Relaxed crystal structures

MnAs4 (C2/m), relaxed in r2SCAN:
{"group": "C2/m", "cell": {"a": 10.882, "b": 3.878, "c": 5.25, "beta": 106.35}, "sites": [["Mn", "2a", 0, 0, 0], ["As", "4i", 0.2292, 0, 0.3358], ["As", "4i", 0.4402, 0, 0.257]]}

ReP4 (P-1), relaxed in r2SCAN:
{"group": "P-1", "cell": {"a": 5.222, "b": 6.024, "c": 6.065, "alpha": 107.61, "beta": 115.59, "gamma": 92.86}, "sites": [["Re", "2i", 0.2123, 0.2234, 0.2143], ["P", "2i", 0.0575, 0.1923, 0.5164], ["P", "2i", 0.2558, 0.8247, 0.1255], ["P", "2i", 0.2973, 0.6562, 0.4177], ["P", "2i", 0.3978, 0.3056, 0.9462]]}

ReAs4 (P-1), relaxed in r2SCAN:
{"group": "P-1", "cell": {"a": 5.641, "b": 6.407, "c": 6.462, "alpha": 107.19, "beta": 116.1, "gamma": 93.75}, "sites": [["Re", "2i", 0.2104, 0.2221, 0.2127], ["As", "2i", 0.0552, 0.1944, 0.5064], ["As", "2i", 0.2496, 0.831, 0.1205], ["As", "2i", 0.3079, 0.6473, 0.4246], ["As", "2i", 0.3929, 0.3026, 0.951]]}

TcAs4 (P-1), relaxed in r2SCAN:
{"group": "P-1", "cell": {"a": 5.64, "b": 6.393, "c": 6.457, "alpha": 107.26, "beta": 116.18, "gamma": 93.74}, "sites": [["Tc", "2i", 0.2107, 0.222, 0.213], ["As", "2i", 0.056, 0.1951, 0.5073], ["As", "2i", 0.2478, 0.831, 0.1197], ["As", "2i", 0.3058, 0.649, 0.4242], ["As", "2i", 0.3952, 0.3023, 0.9521]]}
